Relaxed surfaces of Sc5O6 (C2/m)

Miller indices refer to the conventional cell with roughly a = 5.4 Å, b = 9.4 Å, c = 5.4 Å, beta = 109.3°. A slab's termination, or an adsorbate's site, needn't be the most stable one. Unless it was free, the lattice is the bulk crystal's, which may come from another functional.

A (131) slab with OH added as an adsorbate (HO25Sc20), relaxed in RPBE with the first 22 atoms held:
46
Lattice="7.0478 0 0 2.7812 8.4681 0 0 0 21.7941" pbc="T T F"
O 4.918 0.714 6.079
O 0.714 2.134 6.277
Sc 1.518 4.309 6.317
O 6.52 4.875 6.336
O 8.956 6.421 6.313
O 4.913 7.903 6.301
Sc 2.867 1.395 6.426
Sc 5.621 2.861 6.405
O 3.515 3.407 6.363
Sc 6.911 7.036 6.401
Sc 9.795 8.437 6.395
O 1.425 4.236 8.377
O 2.753 1.451 8.503
O 5.639 2.863 8.481
O 7.027 7.017 8.482
Sc 4.911 7.695 8.517
O 2.825 8.452 8.477
Sc 7.697 2.107 8.568
Sc 3.556 3.565 8.579
Sc 6.293 4.959 8.598
O 4.19 5.63 8.582
Sc 2.116 6.376 8.568
Sc 2.811 1.364 10.726
Sc 5.66 2.808 10.714
Sc 7 7.073 10.733
O 4.913 7.793 10.711
Sc 9.827 8.467 10.7
O 0.69 2.077 10.821
O 3.568 3.499 10.791
O 6.285 4.961 10.831
Sc 4.206 5.723 10.77
O 9.135 6.4 10.811
O 4.892 0.713 10.945
O 6.861 0.071 12.924
O 2.788 1.568 12.888
Sc 0.681 2.048 12.887
Sc 3.445 3.552 12.855
Sc 6.375 4.974 12.889
Sc 2.215 6.414 12.888
O 7.211 6.95 12.943
O 5.633 2.854 12.967
O 4.196 5.499 12.989
O 1.404 4.221 13.217
Sc 4.773 0.604 13.294
O 4.785 0.728 15.213
H 4.742 0.725 16.174

A (131) slab with OH added as an adsorbate (HO25Sc20), relaxed in RPBE with the first 22 atoms held:
46
Lattice="7.0478 0 0 2.7812 8.4681 0 0 0 21.7941" pbc="T T F"
O 4.918 0.714 6.079
O 0.714 2.134 6.277
Sc 1.518 4.309 6.317
O 6.52 4.875 6.336
O 8.956 6.421 6.313
O 4.913 7.903 6.301
Sc 2.867 1.395 6.426
Sc 5.621 2.861 6.405
O 3.515 3.407 6.363
Sc 6.911 7.036 6.401
Sc 9.795 8.437 6.395
O 1.425 4.236 8.377
O 2.753 1.451 8.503
O 5.639 2.863 8.481
O 7.027 7.017 8.482
Sc 4.911 7.695 8.517
O 2.825 8.452 8.477
Sc 7.697 2.107 8.568
Sc 3.556 3.565 8.579
Sc 6.293 4.959 8.598
O 4.19 5.63 8.582
Sc 2.116 6.376 8.568
Sc 2.802 1.383 10.703
Sc 5.673 2.839 10.691
Sc 6.996 7.062 10.743
O 4.906 7.778 10.704
Sc 2.795 8.45 10.709
O 0.693 2.076 10.801
O 3.603 3.476 10.837
O 6.297 4.966 10.829
Sc 4.194 5.679 10.792
O 9.134 6.388 10.836
O 4.907 0.716 10.975
O 2.73 1.5 12.772
Sc 0.712 2.095 12.853
O 5.739 2.882 12.86
Sc 6.39 4.988 12.892
Sc 2.216 6.349 12.91
O 6.848 0.083 12.981
O 4.21 5.44 13.003
O 7.217 6.99 13.021
Sc 3.563 3.428 13.104
Sc 4.8 0.662 13.152
O 1.444 4.207 13.269
O 4.306 2.041 14.814
H 3.6 1.711 15.394

A (131) slab with N added as an adsorbate (NO24Sc20), relaxed in RPBE with the first 22 atoms held:
45
Lattice="7.0478 0 0 2.7812 8.4681 0 0 0 21.7941" pbc="T T F"
O 4.918 0.714 6.079
O 0.714 2.134 6.277
Sc 1.518 4.309 6.317
O 6.52 4.875 6.336
O 8.956 6.421 6.313
O 4.913 7.903 6.301
Sc 2.867 1.395 6.426
Sc 5.621 2.861 6.405
O 3.515 3.407 6.363
Sc 6.911 7.036 6.401
Sc 9.795 8.437 6.395
O 1.425 4.236 8.377
O 2.753 1.451 8.503
O 5.639 2.863 8.481
O 7.027 7.017 8.482
Sc 4.911 7.695 8.517
O 2.825 8.452 8.477
Sc 7.697 2.107 8.568
Sc 3.556 3.565 8.579
Sc 6.293 4.959 8.598
O 4.19 5.63 8.582
Sc 2.116 6.376 8.568
O 9.149 6.494 10.646
Sc 7.043 0.039 10.711
O 6.147 4.995 10.684
O 4.919 7.757 10.687
Sc 2.88 1.368 10.839
O 0.734 2.123 10.828
Sc 5.694 2.837 10.793
Sc 7.039 6.976 10.833
O 3.631 3.51 10.896
Sc 4.114 5.692 10.939
O 4.954 0.655 10.954
O 6.936 7.064 12.836
O 0.169 0.269 12.861
O 2.803 1.631 12.889
Sc 7.775 2.318 12.936
O 5.621 2.606 13.035
O 3.974 5.556 12.988
Sc 3.624 3.509 13.087
Sc 5.178 0.277 13.403
O 1.574 3.983 13.719
Sc 3.563 7.214 14.045
Sc 7.695 5.794 14.173
N 8.774 7.329 14.775

A (131) slab with Sc5O4 beyond the crystal's formula (O58Sc50), relaxed in r2SCAN:
108
Lattice="8.7738 0 0 -4.3208 13.1925 0 0 0 23.8839" pbc="T T F"
O 0.019 2.211 7.344
O 2.202 0.017 7.48
O 6.731 4.407 7.543
Sc 2.303 6.479 7.542
O 0.052 6.562 7.5
O 2.231 8.608 7.537
Sc 0.182 13.11 7.531
Sc 8.733 0.05 7.64
O 6.609 0.173 7.561
O 4.415 2.019 7.574
Sc 2.244 2.215 7.618
Sc 6.557 2.283 7.63
O 2.13 4.356 7.598
Sc 6.552 6.51 7.584
O 4.46 6.809 7.581
Sc 0.144 8.81 7.577
Sc 4.285 8.918 7.573
O -0.07 10.948 7.611
O 4.567 11.037 7.578
Sc -2.14 11.064 7.607
Sc 0.038 4.35 7.67
O 2.236 6.583 9.608
O 0.073 13.177 9.61
Sc 2.19 0.056 9.736
O 2.256 2.232 9.705
O 6.56 2.173 9.74
Sc 6.578 4.344 9.72
O 0.028 4.468 9.744
O 6.599 6.496 9.73
Sc 0.003 6.656 9.733
O 0.092 8.823 9.696
O 4.383 8.789 9.734
Sc 4.43 10.94 9.716
O -2.134 11.078 9.733
O 4.448 13.11 9.747
Sc 4.409 2.201 9.757
Sc 2.246 4.394 9.783
O 4.413 4.403 9.849
Sc 4.438 6.613 9.757
Sc 2.238 8.787 9.754
Sc 0.067 10.979 9.774
O 2.25 10.993 9.847
Sc 2.267 13.186 9.751
Sc 0 0 11.942
O 6.634 0.02 11.935
Sc 2.218 2.132 11.866
Sc 6.587 2.189 11.946
O 4.403 2.296 11.948
O 2.213 4.301 11.943
Sc 0.024 4.408 11.945
O 6.608 4.392 11.865
Sc -2.16 6.596 11.942
O -0.018 6.57 11.946
O 4.471 6.623 11.938
Sc 0.046 8.722 11.858
Sc 4.429 8.784 11.939
O 2.24 8.891 11.941
O 0.05 10.896 11.936
Sc -2.134 11.004 11.938
O 4.441 10.994 11.854
O -2.181 13.172 11.949
O 0.012 2.198 12.03
Sc 4.407 4.47 12.025
O -2.155 8.8 12.019
Sc 2.235 11.06 12.018
O 2.203 2.2 14.036
O 0.04 8.79 14.035
Sc 2.186 0.006 14.133
O 0.005 0.082 14.137
Sc 4.386 2.213 14.11
Sc 2.215 4.405 14.13
Sc 0.015 6.579 14.127
O 4.425 8.725 14.139
Sc 2.207 8.799 14.101
O -2.107 11.019 14.144
Sc 0.044 10.992 14.127
Sc 2.263 13.137 14.147
O 6.587 2.114 14.151
Sc 0.023 2.252 14.168
O 0.07 4.404 14.15
O 4.361 4.369 14.188
Sc 4.45 6.536 14.151
O -2.146 6.697 14.154
Sc -2.125 8.849 14.164
O 2.197 10.96 14.179
O 4.38 0.016 14.274
O 2.217 6.609 14.276
Sc 4.415 8.842 16.214
Sc -4.28 13.142 16.243
Sc 6.593 2.128 16.277
O -0.114 2.156 16.306
O 4.523 2.245 16.273
Sc 0.168 4.275 16.311
Sc 4.309 4.383 16.307
O 2.222 4.585 16.347
O -0.007 6.383 16.303
Sc -2.099 6.682 16.3
Sc 2.15 6.713 16.342
O -2.278 8.785 16.341
O 2.323 8.836 16.286
Sc -2.104 10.91 16.254
Sc 2.209 10.978 16.266
O 0.038 11.174 16.31
O -2.156 13.02 16.323
Sc 4.271 0.083 16.353
O 4.401 6.63 16.384
O 2.251 13.176 16.404
O 4.434 10.982 16.54

A (131) slab with Sc5O4 beyond the crystal's formula (O28Sc25), relaxed in r2SCAN:
53
Lattice="6.941 0 0 2.7309 8.338 0 0 0 23.8026" pbc="T T F"
O 4.139 5.561 7.429
O 2.585 1.484 7.549
Sc 7.471 1.979 7.541
O 5.562 2.892 7.523
Sc 9.006 6.355 7.541
Sc 4.933 7.673 7.515
O 2.896 8.28 7.496
Sc 3.488 3.39 7.559
Sc 6.166 4.887 7.593
O 6.922 6.826 7.57
O 4.823 7.647 9.582
Sc 2.762 1.396 9.712
O 0.674 2.025 9.7
Sc 5.586 2.758 9.679
O 3.535 3.415 9.699
O 6.147 4.883 9.705
Sc 4.062 5.546 9.679
O 8.958 6.31 9.669
Sc 6.901 6.95 9.733
Sc 2.741 8.326 9.708
O 4.853 0.689 9.817
O 5.538 2.765 11.819
Sc 2.113 6.224 11.818
O 6.839 0.021 11.905
O 2.761 1.436 11.896
Sc 0.692 2.067 11.908
Sc 3.447 3.464 11.901
Sc 6.201 4.861 11.895
O 4.132 5.492 11.907
O 6.996 6.907 11.898
Sc 4.781 0.705 11.985
O 8.296 4.163 11.984
O 8.981 6.239 13.986
O 4.876 0.619 14.134
Sc 2.832 1.382 14.124
O 0.746 2.045 14.097
O 3.359 3.514 14.103
Sc 8.248 4.171 14.124
O 6.22 4.904 14.103
Sc 4.132 5.532 14.09
Sc 6.884 6.941 14.094
Sc 9.664 8.317 14.069
O 4.802 7.62 14.221
O 6.913 0.103 16.232
Sc 0.728 2.041 16.209
Sc 3.406 3.539 16.244
Sc 4.828 0.573 16.261
O 1.331 4.036 16.28
Sc 6.363 4.949 16.262
O 4.308 5.445 16.254
O 6.728 6.986 16.306
Sc 4.691 7.593 16.288
O 2.755 1.367 16.374

A (131) slab with Sc3O6 beyond the crystal's formula (O60Sc48), relaxed in r2SCAN:
108
Lattice="8.7738 0 0 -4.3208 13.1925 0 0 0 23.8839" pbc="T T F"
O -2.141 9.076 7.241
O 0.057 2.172 7.334
Sc 2.312 6.546 7.529
Sc 0.201 13.079 7.492
Sc 8.737 0.043 7.638
O 2.172 0.057 7.564
O 6.618 0.141 7.579
O 4.417 1.985 7.596
Sc 2.238 2.23 7.599
Sc 6.542 2.222 7.598
O 6.8 4.173 7.645
Sc -0.012 4.442 7.639
O 2.061 4.369 7.596
O 0.188 6.576 7.569
O 4.289 6.853 7.645
O 2.147 8.604 7.585
Sc -0.051 8.752 7.606
Sc 4.603 8.82 7.592
O -0.056 10.98 7.649
Sc -2.122 11.052 7.606
O 4.595 11.052 7.61
O 2.236 6.581 9.592
O 0.062 13.172 9.598
O 2.249 2.246 9.682
O 6.547 2.175 9.719
Sc 6.55 4.381 9.671
O 0.019 4.493 9.718
Sc 4.499 6.6 9.688
Sc -0.027 6.655 9.74
O 0.067 8.808 9.671
Sc 2.242 8.818 9.736
O 4.418 8.786 9.683
Sc 4.402 10.949 9.722
O -2.13 11.1 9.73
O 4.45 13.109 9.732
Sc 2.198 0.073 9.781
Sc 4.4 2.191 9.771
Sc 2.244 4.396 9.797
O 4.418 4.416 9.824
Sc 0.086 10.978 9.783
O 2.252 10.987 9.838
Sc 2.261 13.164 9.78
O 6.617 6.457 9.867
O 6.607 4.378 11.822
Sc 0 0 11.942
O 6.622 0.027 11.925
Sc 2.213 2.145 11.862
Sc 6.589 2.184 11.95
O 4.414 2.289 11.942
Sc 0.029 4.408 11.939
Sc -2.16 6.596 11.942
O 4.498 6.624 11.913
Sc 0.071 8.727 11.863
Sc 4.424 8.785 11.945
O 2.253 8.862 11.929
O 0.039 10.903 11.942
Sc -2.136 11.008 11.934
O 4.457 10.99 11.854
O -0.004 2.203 12.03
O 2.2 4.331 11.955
Sc 4.382 4.466 12.021
O -0.045 6.569 11.971
Sc 2.24 11.048 12.022
O -2.169 13.166 11.959
O -2.154 8.814 12.062
O 2.201 2.206 14.046
O -2.164 6.735 14.017
Sc 2.192 0.029 14.104
Sc 4.367 2.214 14.101
Sc 2.211 4.375 14.148
Sc 4.48 6.537 14.143
O 0.035 8.776 14.06
Sc 2.209 8.796 14.087
Sc 0.053 11.001 14.113
Sc 2.255 13.12 14.103
O 0.003 0.083 14.152
O 6.583 2.092 14.154
Sc 0.051 2.243 14.162
O 0.036 4.407 14.201
O 4.386 4.385 14.212
Sc -0.046 6.593 14.196
O 4.434 8.699 14.166
Sc -2.097 8.811 14.212
O 2.204 10.946 14.202
O -2.094 11.018 14.165
O 4.391 0.02 14.286
O 2.217 6.611 14.292
O 4.509 2.212 16.235
O 0.164 6.339 16.239
Sc 4.465 8.75 16.244
O -2.347 9.02 16.239
Sc -4.284 13.149 16.246
O -0.142 2.141 16.273
Sc 6.575 2.14 16.278
Sc -0.15 4.373 16.292
Sc 4.504 4.44 16.278
O 2.306 4.588 16.299
O 4.265 6.616 16.315
O 2.392 8.823 16.288
Sc -2.089 10.97 16.286
Sc 2.215 10.962 16.285
O 0.036 11.208 16.288
O -2.165 13.051 16.305
O 2.281 13.136 16.32
Sc 4.252 0.113 16.391
Sc 2.141 6.647 16.355
O 4.397 11.021 16.549
O 6.594 4.117 16.643
